Relaxed surfaces of SbAlI6 (P21/m)

Miller indices refer to the conventional cell with roughly a = 10.3 Å, b = 10.3 Å, c = 7.9 Å, beta = 107.7°. A slab's termination, or an adsorbate's site, needn't be the most stable one. Unless it was free, the lattice is the bulk crystal's, which may come from another functional.

A (100) slab (2 Al, 12 I and 2 Sb atoms), relaxed in r2SCAN+rVV10:
16
Lattice="7.7098 0 0 0 9.8901 0 0 0 24.5038" pbc="T T F"
I 1.946 2.473 7.244
I 5.935 2.473 8.304
I 3.725 5.556 9.331
I 3.725 9.279 9.331
Sb 3.466 2.473 9.531
Al 2.946 7.418 10.963
I 0.592 2.473 11.468
I 0.489 7.418 11.489
I 4.488 2.473 13.015
I 4.385 7.418 13.036
Al 2.031 2.473 13.54
Sb 1.51 7.418 14.973
I 1.251 0.611 15.173
I 1.251 4.334 15.173
I 6.751 7.418 16.2
I 3.03 7.418 17.259
